Relaxed structures: Imma NiFe2O4(100) [spinel (110)] on P4mm BaTiO3(110)

1 cell of NiFe2O4(100) on 2 of BaTiO3(110), with [010] along [1-10]; the film is strained by −2.0% and −4.1% in the plane and +2.5% along its normal. The learned potential PET-MAD placed the film on the substrate, for up to three pairs of terminations. DFT then relaxed up to 6 Å on each side of the interface, with the rest of the substrate held and the rest of the film rigid, and the same atoms of each slab alone.

The interface (14 Ba, 32 Fe, 16 Ni, 106 O and 14 Ti atoms), relaxed in r2SCAN+rVV10:
182
Lattice="0 5.6231 0 -8.0758 0 0 0 0 57.6" pbc="T T F"
O -6.103 1.396 6.962
O -2.065 1.396 6.962
Ba -4.04 5.618 7.983
Ba -0.002 5.618 7.983
O -4.111 2.929 8.145
O -0.073 2.929 8.145
Ti -6.017 2.592 8.226
Ti -1.979 2.592 8.226
O -6.12 4.353 9.469
O -2.082 4.353 9.469
O -6.091 1.456 9.633
O -2.053 1.456 9.633
Ti -5.972 5.542 10.939
Ti -1.935 5.542 10.939
O -4.129 5.612 10.937
O -0.091 5.612 10.937
Ba -8.06 2.79 10.982
Ba -4.022 2.79 10.982
O -6.101 1.406 12.364
O -2.063 1.406 12.364
O -6.101 4.217 12.364
O -2.063 4.217 12.364
Ba -8.063 0 13.77
Ba -4.025 0 13.77
Ti -5.989 2.812 13.77
O -4.123 2.812 13.77
Ti -1.951 2.812 13.77
O -0.085 2.812 13.77
O -6.101 1.406 15.176
O -2.063 1.406 15.176
O -6.101 4.217 15.176
O -2.063 4.217 15.176
Ti -5.989 0 16.582
O -4.123 0 16.582
Ti -1.951 0 16.582
O -0.085 0 16.582
Ba -8.063 2.812 16.582
Ba -4.025 2.812 16.582
O -6.101 1.406 17.988
O -2.063 1.406 17.988
O -6.101 4.217 17.988
O -2.063 4.217 17.988
Ba -8.063 0 19.393
Ba -4.025 0 19.393
Ti -5.989 2.812 19.393
O -4.123 2.812 19.393
Ti -1.951 2.812 19.393
O -0.085 2.812 19.393
O -2.066 1.429 20.791
O -6.101 1.451 20.788
O -2.068 4.233 20.806
O -6.092 4.252 20.806
O -4.101 0.03 22.201
O -0.106 0.017 22.206
Ba -8.05 2.829 22.199
Ba -4.047 2.808 22.181
Ti -5.94 5.583 22.23
Ti -1.969 5.588 22.19
O -2.061 1.44 23.59
O -6.097 1.461 23.604
O -6.053 4.297 23.614
O -2.08 4.267 23.627
Ba -8.051 0.138 24.884
Ti -2.124 2.735 24.955
O -4.061 2.808 24.982
O -0.053 2.909 25.002
Ti -5.951 2.707 25.062
Ba -4.016 5.603 25.29
O -1.904 1.394 26.3
O -6.098 1.369 26.353
O -6.253 4.037 26.487
O -1.988 4.062 26.478
Fe -0.136 3.624 26.812
Fe -1.215 1.056 28.021
Ni -6.023 2.55 28.03
O -0.033 5.226 27.966
Ni -6.084 5.408 27.975
O -4.098 5.405 28.024
O -4.08 2.503 28.146
Fe -3.016 3.937 28.102
O -8.067 2.453 28.225
Fe -4.063 1.116 29.438
O -6.028 1.125 29.454
O -6.134 3.975 29.457
O -2.102 1.098 29.623
O -1.945 3.937 29.626
Fe -8.068 3.967 29.645
Fe -6.964 1.133 31.061
O -4.051 2.445 31.067
Ni -2.041 2.521 31.051
O -0.011 2.6 31.079
Fe -5.131 3.937 31.055
Ni -2.045 5.34 31.076
O -0.024 5.296 31.072
O -4.041 5.42 31.056
O -2.115 1.141 32.509
O -1.942 3.915 32.508
O -5.979 1.104 32.64
Fe -4.047 1.123 32.575
Fe -0.01 3.934 32.575
O -6.153 3.953 32.641
Fe -1.128 1.166 34.077
O -4.024 2.414 34.077
Ni -6.066 2.53 34.077
O -0.033 2.644 34.077
Fe -2.93 3.892 34.076
Ni -6.067 5.341 34.077
O 0 5.285 34.077
O -4.058 5.396 34.076
O -5.98 1.104 35.512
O -6.153 3.953 35.513
Fe -4.048 1.123 35.58
O -2.115 1.142 35.645
O -1.942 3.915 35.644
Fe -0.009 3.935 35.579
Fe -6.968 1.08 37.08
O -4.038 2.473 37.081
Ni -2.03 2.529 37.081
O -0.02 2.585 37.081
Fe -5.166 3.978 37.081
O -8.062 5.225 37.081
Ni -2.029 5.341 37.081
O -4.071 5.456 37.081
O -2.115 1.141 38.517
O -1.942 3.915 38.516
O -5.979 1.104 38.648
Fe -4.047 1.123 38.583
Fe -0.01 3.934 38.584
O -6.153 3.953 38.649
Fe -1.128 1.166 40.085
O -4.024 2.414 40.085
Ni -6.066 2.53 40.085
O -0.033 2.644 40.085
Fe -2.93 3.892 40.084
Ni -6.067 5.341 40.085
O 0 5.285 40.085
O -4.058 5.396 40.085
O -5.98 1.104 41.52
O -6.153 3.953 41.521
Fe -4.048 1.123 41.588
Fe -0.009 3.935 41.587
O -2.115 1.142 41.653
O -1.942 3.915 41.653
Fe -6.968 1.08 43.088
O -4.038 2.473 43.089
Ni -2.03 2.529 43.089
O -0.02 2.585 43.089
Fe -5.166 3.978 43.089
O -8.062 5.225 43.089
Ni -2.029 5.341 43.089
O -4.071 5.456 43.089
O -2.115 1.141 44.525
O -1.942 3.915 44.524
Fe -4.047 1.123 44.591
Fe -0.01 3.934 44.592
O -5.979 1.104 44.657
O -6.153 3.953 44.657
Fe -1.096 1.126 46.082
Ni -6.098 2.509 46.061
O -4.045 2.469 46.078
O -0.029 2.632 46.089
Fe -2.875 3.93 46.11
O -0.038 5.238 46.085
Ni -6.103 5.361 46.082
O -4.038 5.398 46.075
O -6.18 3.931 47.446
O -5.914 1.124 47.549
Fe -4.016 1.121 47.514
O -2.131 1.124 47.621
O -1.978 3.931 47.75
Fe -0.017 3.929 47.723
Fe -4.981 3.932 48.714
O -8.069 2.573 49.048
O -8.067 5.29 49.042
O -3.996 5.366 49.047
Ni -1.921 2.43 49.135
O -3.999 2.499 49.056
Ni -1.918 5.436 49.13
Fe -6.974 1.121 49.16
Fe -4.187 1.119 50.444
O -2.405 1.118 50.58
O -5.927 1.109 50.686

The strained slab of Imma NiFe2O4(100) [spinel (110)] alone (32 Fe, 16 Ni and 64 O atoms), relaxed in r2SCAN+rVV10:
112
Lattice="0 5.6231 0 -8.0758 0 0 0 0 38.4" pbc="T T F"
O -1.805 3.922 7.112
O -6.285 3.925 7.237
Fe -0.044 3.925 7.303
Fe -2.963 3.927 8.535
O -8.028 2.546 8.673
O -4.048 2.478 8.702
Ni -5.989 2.588 8.688
O -8.028 5.307 8.669
Ni -5.989 5.266 8.685
O -4.048 5.378 8.698
Fe -1.048 1.115 8.847
O -6.008 1.114 10.046
Fe -4.051 1.114 10.019
O -6.143 3.929 10.145
O -1.96 3.93 10.189
Fe -0.036 3.928 10.24
O -2.105 1.115 10.291
Fe -6.949 1.114 11.67
O -4.043 2.434 11.688
Ni -2.047 2.535 11.678
O -0.014 2.578 11.682
Fe -5.103 3.932 11.702
Ni -2.046 5.322 11.692
O -0.022 5.279 11.681
O -4.035 5.424 11.686
O -2.113 1.136 13.127
O -1.94 3.91 13.126
Fe -4.045 1.118 13.193
Fe -0.007 3.929 13.193
O -5.977 1.098 13.258
O -6.151 3.948 13.258
Fe -1.125 1.161 14.695
O -4.022 2.408 14.694
Ni -6.064 2.524 14.694
O -0.03 2.639 14.694
Fe -2.927 3.887 14.694
O -8.074 5.279 14.694
Ni -6.065 5.336 14.694
O -4.056 5.391 14.694
O -5.978 1.099 16.13
O -6.151 3.947 16.131
Fe -4.045 1.118 16.197
Fe -0.007 3.929 16.197
O -2.113 1.136 16.262
O -1.939 3.91 16.262
Fe -6.965 1.075 17.698
O -4.036 2.468 17.698
Ni -2.027 2.524 17.699
O -0.018 2.58 17.698
Fe -5.163 3.972 17.699
O -8.06 5.22 17.698
Ni -2.026 5.336 17.698
O -4.068 5.45 17.699
O -2.113 1.136 19.135
O -1.94 3.91 19.134
Fe -4.045 1.118 19.201
Fe -0.007 3.929 19.201
O -5.977 1.098 19.266
O -6.151 3.948 19.267
Fe -1.125 1.161 20.703
O -4.022 2.408 20.703
Ni -6.064 2.524 20.703
O -0.03 2.639 20.703
Fe -2.927 3.887 20.702
O -8.074 5.279 20.703
Ni -6.065 5.336 20.703
O -4.056 5.391 20.702
O -5.978 1.099 22.138
O -6.151 3.947 22.139
Fe -4.045 1.118 22.206
Fe -0.007 3.929 22.205
O -2.113 1.136 22.271
O -1.939 3.91 22.27
Fe -6.965 1.075 23.706
O -4.036 2.468 23.707
Ni -2.027 2.524 23.707
O -0.018 2.58 23.706
Fe -5.163 3.972 23.707
O -8.06 5.22 23.707
Ni -2.026 5.336 23.707
O -4.068 5.45 23.707
O -2.113 1.136 25.143
O -1.94 3.91 25.142
Fe -4.045 1.118 25.209
Fe -0.007 3.929 25.21
O -5.977 1.098 25.274
O -6.151 3.948 25.275
Fe -1.093 1.121 26.7
Ni -6.096 2.504 26.679
O -4.042 2.464 26.696
O -0.027 2.627 26.707
Fe -2.873 3.925 26.728
O -0.036 5.233 26.703
Ni -6.1 5.356 26.7
O -4.035 5.392 26.693
Fe -4.014 1.116 28.132
O -6.178 3.925 28.063
O -5.912 1.119 28.167
O -2.129 1.119 28.239
Fe -0.014 3.923 28.34
O -1.976 3.926 28.368
Fe -4.979 3.927 29.332
O -3.996 2.494 29.673
O -8.066 2.567 29.666
O -8.065 5.284 29.66
O -3.994 5.361 29.665
Ni -1.916 5.431 29.747
Fe -6.972 1.115 29.778
Ni -1.918 2.425 29.752
Fe -4.185 1.113 31.062
O -2.402 1.112 31.197
O -5.924 1.104 31.304
